Relaxed structures: Ia-3 La2O3(110) on F-43m CdTe(110)

2 cells of La2O3(110) on 6 of CdTe(110), with [001] along [1-1-1]; the film is strained by −0.3% and −0.3% in the plane and +0.4% along its normal. The learned potential PET-MAD placed the film on the substrate, for up to three pairs of terminations. DFT then relaxed up to 6 Å on each side of the interface, with the rest of the substrate held and the rest of the film rigid, and the same atoms of each slab alone.

The interface (60 Cd, 80 La, 120 O and 60 Te atoms), relaxed in r2SCAN+rVV10:
320
Lattice="9.2304 6.5269 0 -9.2304 13.0538 0 0 0 56" pbc="T T F"
Te -0.002 5.041 7.029
Te 4.613 5.041 7.029
Te -4.618 11.568 7.029
Te -0.002 11.568 7.029
Te 4.613 11.568 7.029
Te -0.002 18.095 7.029
Cd -2.311 3.733 7.835
Cd 2.304 3.733 7.835
Cd -6.927 10.26 7.835
Cd -2.311 10.26 7.835
Cd 2.304 10.26 7.835
Cd -2.311 16.787 7.835
Cd -0.001 6.459 9.449
Cd 4.614 6.459 9.449
Cd -4.616 12.986 9.449
Cd -0.001 12.986 9.449
Cd 4.614 12.986 9.449
Cd -0.001 19.512 9.449
Te -2.31 8.105 9.577
Te 2.305 8.105 9.577
Te 6.92 8.105 9.577
Te -6.926 14.632 9.577
Te -2.31 14.632 9.577
Te 2.305 14.632 9.577
Cd -2.308 3.263 11.839
Cd 2.308 3.264 11.839
Te 0 4.895 11.839
Te 4.615 4.895 11.839
Cd -6.923 9.79 11.839
Cd -2.308 9.79 11.839
Cd 2.308 9.79 11.839
Te -4.615 11.422 11.839
Te 0 11.422 11.839
Te 4.615 11.422 11.839
Cd -2.308 16.317 11.839
Te 0 17.949 11.839
Cd 0 0 14.147
Te 2.308 1.632 14.147
Cd -4.615 6.527 14.147
Cd 0 6.527 14.147
Cd 4.615 6.527 14.147
Te -2.308 8.159 14.147
Te 2.308 8.159 14.147
Te 6.923 8.159 14.147
Cd -4.615 13.054 14.147
Cd 0 13.054 14.147
Te -2.308 14.686 14.147
Te 2.308 14.686 14.147
Cd -2.308 3.263 16.455
Cd 2.308 3.264 16.455
Te 0 4.895 16.455
Te 4.615 4.895 16.455
Cd -6.923 9.79 16.455
Cd -2.308 9.79 16.455
Cd 2.308 9.79 16.455
Te -4.615 11.422 16.455
Te 0 11.422 16.455
Te 4.615 11.422 16.455
Cd -2.308 16.317 16.455
Te 0 17.949 16.455
Cd 0 0 18.762
Te 2.308 1.632 18.762
Cd -4.615 6.527 18.762
Cd 0 6.527 18.762
Cd 4.615 6.527 18.762
Te -2.308 8.159 18.762
Te 2.308 8.159 18.762
Te 6.923 8.159 18.762
Cd -4.615 13.054 18.762
Cd 0 13.054 18.762
Te -2.308 14.686 18.762
Te 2.308 14.686 18.762
Cd -2.308 3.263 21.07
Cd 2.308 3.264 21.07
Te 0 4.895 21.07
Te 4.615 4.895 21.07
Cd -6.923 9.79 21.07
Cd -2.308 9.79 21.07
Cd 2.308 9.79 21.07
Te -4.615 11.422 21.07
Te 0 11.422 21.07
Te 4.615 11.422 21.07
Cd -2.308 16.317 21.07
Te 0 17.949 21.07
Cd 0 0 23.378
Te 2.308 1.632 23.378
Cd -4.615 6.527 23.378
Cd 0 6.527 23.378
Cd 4.615 6.527 23.378
Te -2.308 8.159 23.378
Te 2.308 8.159 23.378
Te 6.923 8.159 23.378
Cd -4.615 13.054 23.378
Cd 0 13.054 23.378
Te -2.308 14.686 23.378
Te 2.308 14.686 23.378
Cd 2.12 3.352 25.587
Te 4.577 4.793 25.587
Cd -2.41 9.883 25.606
Te 0.014 11.4 25.648
Te -0.008 17.811 25.558
Cd -2.271 3.278 25.727
Cd -6.786 9.813 25.718
Cd 2.318 9.758 25.702
Te 4.611 11.438 25.724
Cd -2.344 16.234 25.71
Te -0.082 5.053 25.83
Te -4.607 11.605 25.842
Cd 4.624 7.033 27.149
Cd -0.062 0.373 27.271
Cd 0.136 13.615 27.265
Cd -4.624 7.069 27.515
Te 2.23 1.74 27.834
Te 2.284 8.219 28.03
Te -2.26 8.446 28.007
Te 6.918 8.251 28.144
Te -2.2 14.84 28.113
Cd -4.566 13.341 28.244
Te 2.332 14.989 28.191
Cd -0.002 6.531 28.356
O -0.431 5.781 30.303
O -4.595 12.853 30.348
La -4.776 10.451 30.666
O 2.367 12.665 30.705
O 2.298 2.84 30.841
La 4.523 7.383 30.782
O 4.69 9.714 30.83
La 2.369 10.364 30.923
La -2.35 7.044 31.035
La -6.97 13.564 30.994
La -2.253 16.911 30.959
La 0.175 3.506 31.065
O 4.943 5.076 31.09
La 0.209 13.37 31.137
O -0.387 15.635 31.081
O 0.051 1.1 31.223
O -4.327 8.235 31.153
O 0.117 10.952 31.284
O -6.751 11.129 31.397
O 2.462 7.896 31.463
La 3.614 3.684 32.499
O -1.15 8.083 32.643
O -3.656 10.953 32.618
La 3.577 13.41 32.592
O -3.303 15.785 32.669
O -1.162 17.939 32.703
O -3.278 5.992 32.813
La 0.944 6.898 32.848
O 5.621 7.684 32.777
La -3.703 13.385 32.77
La 0.883 16.631 32.82
O -1.308 3.203 32.933
O 1.339 4.582 32.908
La 5.531 10.144 32.911
O 3.218 11.057 33.046
O -1.371 12.967 32.962
O -5.957 14.258 32.978
O 1.388 14.274 33.011
La 7.969 7.256 33.109
La -1.252 10.523 33.057
O 2.278 7.77 34.596
O -6.916 11.069 34.617
La -2.46 17.017 34.647
O 4.365 4.617 34.663
La -2.444 7.259 34.696
O -4.84 7.915 34.68
O 0.322 1.394 34.804
La -4.638 10.326 34.844
O 0.285 11.164 34.809
La 0.021 3.805 34.861
La 4.601 7.04 34.886
La -0.015 13.58 34.886
O -0.292 6.219 34.955
O -4.33 12.758 35.028
O -0.312 15.998 34.96
O 4.824 9.437 35.138
La 2.438 10.139 35.112
La -6.765 13.404 35.102
O 6.911 6.277 35.198
O -2.324 9.58 35.164
O -1.403 3.056 36.731
O -3.191 6.312 36.745
La 1.276 6.881 36.656
O -1.403 12.847 36.731
O -3.191 16.102 36.745
La 1.277 16.671 36.656
O 1.361 4.386 36.814
O 1.361 14.177 36.814
La 3.727 3.983 36.888
La 8.332 7.24 36.887
La -0.898 10.504 36.887
La 3.727 13.773 36.888
O 3.624 6.469 37.032
O 1.147 9.241 37.042
O -5.606 9.733 37.032
O 3.318 11.404 36.964
O -8.083 12.505 37.042
O -5.912 14.667 36.964
La 5.644 10.494 37.12
La -3.587 13.757 37.12
O 6.99 6.208 38.598
O -2.241 9.471 38.598
La -0.114 3.971 38.668
O 0.051 6.464 38.684
La -0.114 13.761 38.668
O 0.051 16.254 38.684
O 4.486 9.24 38.815
O -4.744 12.504 38.815
La -2.307 7.055 38.897
La 2.304 10.316 38.899
La -6.926 13.58 38.899
La -2.307 16.845 38.897
O 0.124 1.607 38.985
O 0.124 11.397 38.985
O 4.569 4.38 39.111
La 4.731 6.876 39.131
O -4.661 7.644 39.111
La -4.5 10.14 39.131
O -2.373 4.64 39.199
O -2.373 14.431 39.199
La 8.198 6.877 40.678
La -1.032 10.141 40.678
O 0.991 4.382 40.77
O 1.297 9.231 40.836
O 3.468 11.396 40.752
O -7.934 12.494 40.836
O 0.991 14.172 40.77
O -5.762 14.659 40.752
La 0.888 6.864 40.909
La 5.512 10.138 40.909
La -3.718 13.402 40.909
La 0.888 16.654 40.909
O 3.258 6.461 40.984
O -5.973 9.724 40.984
La 3.341 3.966 41.142
O -1.425 7.792 41.053
O 6.019 7.794 41.063
O -3.211 11.057 41.063
La 3.341 13.757 41.142
O -1.425 17.582 41.053
O -2.299 4.538 42.62
O -2.299 14.328 42.62
O -0.232 1.373 42.706
La 2.178 10.487 42.688
O -0.232 11.163 42.706
La -7.053 13.75 42.688
O 4.905 4.643 42.836
O -4.325 7.906 42.836
La 0.001 3.792 42.921
La 4.615 7.058 42.921
La -4.615 10.322 42.921
La 0.001 13.582 42.921
O 4.325 9.473 43.006
O -4.906 12.737 43.006
O 0.232 6.208 43.133
O 0.232 15.998 43.133
O 2.3 3.044 43.221
La -2.179 6.884 43.153
O 2.301 12.835 43.221
La -2.179 16.674 43.153
La 5.913 10.158 44.695
La -3.317 13.422 44.695
O 3.191 6.309 44.751
O 5.984 7.645 44.832
O 1.416 9.549 44.769
O -6.039 9.572 44.751
O -3.246 10.909 44.832
O -7.814 12.812 44.769
La 3.723 3.953 44.908
La 8.332 7.247 44.906
La -0.899 10.51 44.906
La 3.723 13.743 44.908
O -1.282 8.148 44.969
O -1.282 17.939 44.969
O -0.961 3.232 45.084
O -3.456 5.989 45.073
La 1.008 7.233 45.108
O -0.961 13.022 45.084
O -3.456 15.78 45.073
La 1.008 17.024 45.108
O 2.414 2.898 46.655
La 4.496 7.19 46.683
O 4.652 9.691 46.667
La -4.735 10.454 46.683
O 2.414 12.689 46.655
O -4.578 12.954 46.667
O -0.111 6.037 46.904
La 2.294 10.293 46.943
La -6.937 13.557 46.943
O -0.111 15.827 46.904
O 4.695 4.848 46.995
La -2.338 7.115 46.999
O -4.536 8.111 46.995
La -2.338 16.905 46.999
O -0.076 1.124 47.141
O -0.076 10.914 47.141
La 0.119 3.64 47.228
La 0.119 13.431 47.228
O 2.231 7.863 47.302
O -6.999 11.127 47.302
O -3.425 5.822 48.535
O -3.425 15.613 48.535
La 3.569 3.48 48.624
O 5.743 7.596 48.627
O -3.487 10.859 48.627
La 3.569 13.27 48.624
O -0.965 8.251 48.739
O -0.965 18.041 48.739
O -1.403 3.092 48.848
La 0.892 6.867 48.82
La 5.486 10.124 48.79
O -1.403 12.883 48.848
La -3.744 13.387 48.79
La 0.892 16.657 48.82
O 1.606 4.746 48.938
O 1.606 14.536 48.938
La 7.895 7.285 49.033
La -1.335 10.548 49.033
O 3.222 10.981 48.974
O -6.008 14.245 48.974

The strained slab of Ia-3 La2O3(110) alone (80 La and 120 O atoms), relaxed in r2SCAN+rVV10:
200
Lattice="9.2304 6.5269 0 -9.2304 13.0538 0 0 0 32" pbc="T T F"
O 2.331 2.909 6.805
O 2.331 12.7 6.805
La 4.495 7.394 6.89
O 4.681 9.715 6.862
La -4.735 10.658 6.89
O -4.55 12.979 6.862
O -0.43 5.841 7.049
O -0.43 15.631 7.049
La -2.28 7.121 7.108
La 2.351 10.41 7.084
La -6.88 13.674 7.084
La -2.28 16.912 7.108
O 4.951 5.103 7.156
O -4.279 8.367 7.156
La 0.185 3.591 7.267
La 0.185 13.381 7.267
O 0.078 1.155 7.369
O 2.425 7.918 7.448
O 0.078 10.945 7.369
O -6.805 11.182 7.448
La 3.609 3.721 8.614
La 3.609 13.511 8.614
O -3.304 6.068 8.833
O -1.177 8.154 8.789
O -3.304 15.859 8.833
O -1.177 17.944 8.789
La 0.881 6.884 8.908
O 5.582 7.721 8.857
O -3.648 10.984 8.857
La 0.881 16.674 8.908
La 5.532 10.195 8.987
La -3.698 13.459 8.987
O -1.341 3.211 9.099
O 1.387 4.545 9.088
O 3.219 11.113 9.126
O -1.341 13.001 9.099
O 1.387 14.335 9.088
O -6.011 14.377 9.126
La 7.969 7.29 9.218
La -1.261 10.553 9.218
O 2.286 7.819 10.703
O -6.945 11.083 10.703
O 4.367 4.666 10.773
La -2.463 7.277 10.789
O -4.863 7.93 10.773
La -2.463 17.067 10.789
O 0.291 1.409 10.933
O 0.291 11.199 10.933
La 0.009 3.826 11.006
La 4.583 7.087 11.001
La -4.647 10.35 11.001
La 0.009 13.617 11.006
O -0.311 6.239 11.063
O -0.312 16.029 11.063
O 4.833 9.502 11.216
La 2.438 10.17 11.227
O -4.397 12.766 11.216
La -6.792 13.433 11.227
O 6.902 6.321 11.303
O -2.329 9.585 11.303
O -1.417 3.087 12.848
La 1.263 6.912 12.773
O -1.417 12.878 12.848
La 1.263 16.702 12.773
O 1.347 4.417 12.932
O -3.204 6.343 12.863
O 1.347 14.208 12.932
O -3.204 16.133 12.863
La 3.714 4.014 13.005
La 8.319 7.271 13.005
La -0.911 10.534 13.005
La 3.713 13.804 13.005
O 3.611 6.5 13.149
O -5.619 9.764 13.149
O 3.305 11.435 13.082
O -5.925 14.698 13.082
O 1.134 9.272 13.159
La 5.63 10.525 13.238
O -8.096 12.536 13.159
La -3.6 13.788 13.238
O 6.976 6.239 14.716
O -2.254 9.502 14.716
La -0.127 4.002 14.786
O 0.037 6.495 14.802
La -0.127 13.792 14.786
O 0.037 16.285 14.802
O 4.473 9.271 14.933
O -4.758 12.535 14.933
La -2.32 7.086 15.014
La 2.291 10.347 15.017
La -6.939 13.61 15.017
La -2.32 16.876 15.014
O 0.11 1.638 15.103
O 0.111 11.428 15.103
O 4.556 4.411 15.228
La 4.718 6.907 15.248
O -4.674 7.675 15.228
La -4.513 10.17 15.248
O -2.386 4.671 15.316
O -2.386 14.462 15.316
La 8.185 6.908 16.796
La -1.045 10.171 16.796
O 0.978 4.413 16.887
O 3.455 11.427 16.87
O 0.978 14.203 16.887
O -5.775 14.69 16.87
La 0.875 6.895 17.027
O 1.284 9.262 16.953
La 5.499 10.169 17.026
O -7.947 12.525 16.953
La -3.732 13.433 17.026
La 0.875 16.685 17.027
O 3.245 6.492 17.102
O -5.986 9.755 17.102
O -1.438 7.823 17.171
O 6.006 7.825 17.18
O -3.224 11.088 17.18
O -1.438 17.613 17.171
La 3.328 3.997 17.259
La 3.328 13.788 17.259
O -2.312 4.568 18.738
O -2.312 14.359 18.738
O -0.246 1.404 18.823
La 2.165 10.517 18.806
O -0.246 11.194 18.823
La -7.066 13.781 18.806
La -0.013 3.823 19.039
O 4.892 4.674 18.954
La 4.602 7.089 19.038
O -4.339 7.937 18.954
La -4.628 10.352 19.038
La -0.012 13.613 19.039
O 4.312 9.504 19.124
O -4.919 12.767 19.124
O 2.287 3.075 19.339
O 0.219 6.239 19.25
La -2.192 6.915 19.27
O 2.287 12.866 19.339
O 0.219 16.029 19.25
La -2.192 16.705 19.27
La 5.9 10.189 20.813
La -3.33 13.453 20.813
O 3.178 6.34 20.869
O 5.971 7.676 20.95
O -6.053 9.603 20.869
O 1.403 9.58 20.887
O -3.259 10.94 20.95
O -7.828 12.843 20.887
La 3.71 3.983 21.025
La 8.319 7.278 21.023
La -0.912 10.541 21.023
La 3.71 13.774 21.025
O -1.295 8.179 21.087
O -1.295 17.97 21.087
O -0.974 3.262 21.202
O -3.47 6.02 21.191
La 0.995 7.264 21.225
O -0.974 13.053 21.202
O -3.47 15.811 21.191
La 0.995 17.055 21.225
O 2.401 2.929 22.773
La 4.483 7.221 22.801
O 4.639 9.722 22.785
La -4.748 10.485 22.801
O 2.401 12.719 22.773
O -4.591 12.985 22.785
O -0.124 6.067 23.022
O -0.124 15.858 23.022
O 4.682 4.879 23.113
La -2.352 7.146 23.117
O -4.549 8.142 23.113
La 2.28 10.324 23.061
La -6.95 13.588 23.061
La -2.351 16.936 23.117
O -0.089 1.155 23.259
La 0.105 3.671 23.346
O -0.09 10.945 23.259
La 0.106 13.461 23.346
O 2.218 7.894 23.419
O -7.012 11.158 23.419
La 3.556 3.511 24.741
O -3.438 5.853 24.652
O 5.73 7.627 24.744
O -3.501 10.89 24.744
La 3.556 13.301 24.741
O -3.438 15.644 24.652
La 0.878 6.898 24.938
O -0.979 8.282 24.857
La 5.473 10.155 24.908
La -3.757 13.418 24.908
La 0.878 16.688 24.938
O -0.979 18.072 24.857
O -1.416 3.123 24.966
O -1.416 12.914 24.966
O 1.593 4.776 25.056
O 3.209 11.012 25.091
O -6.021 14.276 25.091
O 1.593 14.567 25.056
La 7.882 7.316 25.15
La -1.348 10.579 25.15

The interface (60 Cd, 80 La, 120 O and 60 Te atoms), relaxed in r2SCAN+rVV10:
320
Lattice="9.2304 6.5269 0 -9.2304 13.0538 0 0 0 56" pbc="T T F"
Te -0.002 5.041 6.991
Te 4.613 5.041 6.991
Te -4.618 11.568 6.991
Te -0.002 11.568 6.991
Te 4.613 11.568 6.991
Te -0.002 18.095 6.991
Cd -2.311 3.733 7.797
Cd 2.304 3.733 7.797
Cd -6.927 10.26 7.797
Cd -2.311 10.26 7.797
Cd 2.304 10.26 7.797
Cd -2.311 16.787 7.797
Cd -0.001 6.459 9.411
Cd 4.614 6.459 9.411
Cd -4.616 12.986 9.411
Cd -0.001 12.986 9.411
Cd 4.614 12.986 9.411
Cd -0.001 19.512 9.411
Te -2.31 8.105 9.539
Te 2.305 8.105 9.539
Te 6.92 8.105 9.539
Te -6.926 14.632 9.539
Te -2.31 14.632 9.539
Te 2.305 14.632 9.539
Cd -2.308 3.263 11.801
Cd 2.308 3.264 11.801
Te 0 4.895 11.801
Te 4.615 4.895 11.801
Cd -6.923 9.79 11.801
Cd -2.308 9.79 11.801
Cd 2.308 9.79 11.801
Te -4.615 11.422 11.801
Te 0 11.422 11.801
Te 4.615 11.422 11.801
Cd -2.308 16.317 11.801
Te 0 17.949 11.801
Cd 0 0 14.109
Te 2.308 1.632 14.109
Cd -4.615 6.527 14.109
Cd 0 6.527 14.109
Cd 4.615 6.527 14.109
Te -2.308 8.159 14.109
Te 2.308 8.159 14.109
Te 6.923 8.159 14.109
Cd -4.615 13.054 14.109
Cd 0 13.054 14.109
Te -2.308 14.686 14.109
Te 2.308 14.686 14.109
Cd -2.308 3.263 16.416
Cd 2.308 3.264 16.416
Te 0 4.895 16.416
Te 4.615 4.895 16.416
Cd -6.923 9.79 16.416
Cd -2.308 9.79 16.416
Cd 2.308 9.79 16.416
Te -4.615 11.422 16.416
Te 0 11.422 16.416
Te 4.615 11.422 16.416
Cd -2.308 16.317 16.416
Te 0 17.949 16.416
Cd 0 0 18.724
Te 2.308 1.632 18.724
Cd -4.615 6.527 18.724
Cd 0 6.527 18.724
Cd 4.615 6.527 18.724
Te -2.308 8.159 18.724
Te 2.308 8.159 18.724
Te 6.923 8.159 18.724
Cd -4.615 13.054 18.724
Cd 0 13.054 18.724
Te -2.308 14.686 18.724
Te 2.308 14.686 18.724
Cd -2.308 3.263 21.032
Cd 2.308 3.264 21.032
Te 0 4.895 21.032
Te 4.615 4.895 21.032
Cd -6.923 9.79 21.032
Cd -2.308 9.79 21.032
Cd 2.308 9.79 21.032
Te -4.615 11.422 21.032
Te 0 11.422 21.032
Te 4.615 11.422 21.032
Cd -2.308 16.317 21.032
Te 0 17.949 21.032
Cd 0 0 23.339
Te 2.308 1.632 23.339
Cd -4.615 6.527 23.339
Cd 0 6.527 23.339
Cd 4.615 6.527 23.339
Te -2.308 8.159 23.339
Te 2.308 8.159 23.339
Te 6.923 8.159 23.339
Cd -4.615 13.054 23.339
Cd 0 13.054 23.339
Te -2.308 14.686 23.339
Te 2.308 14.686 23.339
Cd 2.16 3.374 25.586
Te 4.633 4.818 25.593
Cd -2.239 9.834 25.595
Te -4.638 11.366 25.584
Te 4.566 11.372 25.644
Cd 2.245 16.318 25.622
Te -0.051 17.96 25.619
Cd -2.247 3.313 25.67
Cd 2.203 9.753 25.661
Te 0.018 11.489 25.704
Cd -2.262 16.198 25.713
Te -0.062 5.072 25.829
Cd 0.011 0.622 27.226
Cd 4.632 7.065 27.186
Cd -4.727 7.069 27.333
Cd -4.641 13.495 27.369
Te 2.336 1.901 27.992
Te 2.177 8.13 27.988
Te -2.377 8.397 27.968
Te -2.232 14.639 27.989
Te 2.195 14.92 27.995
Te 6.901 8.349 28.114
Cd 0.225 12.892 28.155
Cd -0.234 6.538 28.43
O 0.454 12.157 30.141
O -0.643 6.074 30.471
La -5.494 9.842 30.728
La 3.779 6.562 30.772
O 3.835 4.229 30.946
La 1.575 10.172 30.895
O -0.809 15.88 30.892
La -3.057 16.779 30.903
O 0.755 2.52 30.98
La -3.109 7.032 30.977
La -7.712 13.45 31.007
O 3.852 13.941 30.979
La -1.202 3.73 31.112
O 5.925 6.202 31.135
O -5.809 12.123 31.059
La -1.247 13.618 31.186
O -3.322 4.806 31.272
O 3.387 8.813 31.314
O -3.424 9.481 31.321
O -3.371 14.585 31.384
O 0.202 9.227 32.418
La 2.279 3.658 32.532
O 0.175 18.979 32.548
O 2.468 6.152 32.639
La 2.35 13.531 32.636
O 2.479 15.987 32.645
La 0.163 6.808 32.783
O 6.899 8.992 32.789
La 4.745 10.049 32.814
O 2.447 11.152 32.804
O -2.3 12.232 32.826
La -4.503 13.233 32.82
O -6.699 14.311 32.909
La 0.086 16.576 32.874
O -0.053 4.455 33.066
La 7.147 6.629 33.096
O -2.165 7.373 33.096
La -2.055 9.896 33.116
O 0.06 14.102 33.108
O -2.248 17.212 33.114
La 1.415 9.872 34.636
O 3.361 4.087 34.71
La -7.837 13.125 34.688
O 3.4 13.873 34.695
O 3.675 8.983 34.821
O 5.885 11.13 34.753
O -5.535 12.21 34.848
O -3.341 14.375 34.753
La -1.308 3.367 34.868
La 3.303 6.586 34.865
La -5.911 9.874 34.887
La -1.313 13.138 34.894
O 5.65 6.213 34.958
O 0.97 7.539 34.958
O 8.449 7.55 35.038
O -3.552 9.452 34.971
O 1.012 17.332 35.046
La -3.459 6.959 35.107
O -0.753 10.788 35.056
La -3.509 16.746 35.087
O 0.117 4.272 36.585
O 0.117 14.062 36.585
La 4.594 10.223 36.654
O 2.188 10.899 36.67
La -4.637 13.487 36.654
O -7.042 14.163 36.67
O -1.908 7.643 36.802
O -1.908 17.433 36.802
La 2.417 3.529 36.883
La 7.036 6.795 36.885
La -2.195 10.058 36.885
La 2.417 13.319 36.883
O 6.743 9.211 36.972
O -2.487 12.475 36.972
O 2.646 5.944 37.097
La 0.24 6.624 37.117
O 2.646 15.735 37.097
La 0.24 16.414 37.117
O 4.715 12.576 37.185
O -4.515 15.84 37.185
La -0.917 3.355 38.664
O 5.63 6.057 38.738
O -3.601 9.321 38.738
La -0.917 13.145 38.664
O 8.395 7.383 38.822
O 3.838 9.319 38.756
O -0.836 10.647 38.822
O -5.393 12.582 38.756
La -3.097 6.975 38.895
La 1.532 10.243 38.896
La -7.698 13.507 38.896
La -3.097 16.765 38.895
O 1.428 2.942 39.039
O -1.055 5.715 39.049
O 1.122 7.874 38.97
O 1.428 12.733 39.039
O -1.055 15.505 39.049
O 1.122 17.665 38.97
La 3.446 6.965 39.128
La -5.784 10.228 39.128
O 4.788 12.472 40.606
O -4.443 15.736 40.606
La 6.917 6.971 40.674
O 7.083 9.469 40.692
La -2.313 10.235 40.674
O -2.148 12.732 40.692
O 2.287 5.715 40.823
O 2.287 15.506 40.823
La 0.107 6.793 40.907
La 4.724 10.055 40.907
La -4.506 13.319 40.907
La 0.106 16.584 40.907
O -2.074 7.872 40.992
O -2.073 17.663 40.992
La 2.535 3.351 41.139
O 2.369 10.642 41.119
La 2.535 13.141 41.139
O -6.861 13.906 41.119
O 4.662 7.638 41.208
O -4.568 10.902 41.208
La -3.229 6.619 42.685
La -3.229 16.409 42.685
O -0.905 5.708 42.844
O 8.027 7.378 42.775
O 1.27 7.871 42.761
O -1.203 10.641 42.775
O -0.905 15.498 42.844
O 1.27 17.661 42.761
La -1.313 3.343 42.917
La 3.311 6.613 42.917
La -5.919 9.877 42.917
La -1.313 13.133 42.917
O 1.057 2.938 42.994
O 1.057 12.728 42.994
O 3.82 4.264 43.072
La 1.14 10.233 43.15
O 5.607 10.795 43.062
La -8.091 13.496 43.15
O -3.623 14.058 43.062
O 3.82 14.054 43.072
O 4.722 7.558 44.61
O -4.508 10.821 44.61
La -0.031 6.97 44.689
O -2.43 7.641 44.689
La -0.031 16.76 44.689
O -2.43 17.432 44.689
La 2.396 3.527 44.902
La 7.04 6.789 44.902
La -2.19 10.053 44.902
O 2.711 10.9 44.856
La 2.396 13.317 44.902
O -6.52 14.163 44.856
O 2.104 5.94 44.979
O 2.104 15.73 44.979
O 7.256 9.207 45.142
La 4.852 9.873 45.113
O -1.975 12.47 45.142
La -4.378 13.136 45.113
O 0.112 9.325 45.209
O 0.112 19.115 45.209
La 3.654 6.597 46.689
La -5.577 9.86 46.689
O 1.018 2.81 46.808
O 3.742 4.14 46.807
O -0.823 6.013 46.764
O 1.018 12.6 46.808
O 3.742 13.931 46.807
O -0.823 15.803 46.764
La -3.142 6.935 46.904
La -3.142 16.726 46.904
O 6.049 6.162 47.04
O -3.181 9.425 47.04
La 1.499 10.256 47.001
La -7.732 13.519 47.001
O 3.583 8.992 47.124
O 5.694 11.068 47.087
O -5.648 12.255 47.124
O -3.536 14.332 47.087
La -1.207 3.605 47.293
La -1.207 13.396 47.293
O 2.34 6.217 48.538
O -0.01 9.236 48.471
O 2.34 16.007 48.538
O -0.01 19.027 48.471
La 2.218 3.768 48.626
La 2.218 13.558 48.626
La 0.049 6.729 48.789
O 6.668 8.779 48.796
La 4.667 10.022 48.814
O -2.563 12.042 48.796
La -4.564 13.286 48.814
La 0.049 16.519 48.789
O 2.829 11.296 48.875
O -6.402 14.559 48.875
La 7.123 6.477 49.021
O -2.28 7.423 49.007
La -2.107 9.741 49.021
O -2.28 17.213 49.007
O 0.069 4.428 49.074
O 0.069 14.218 49.074
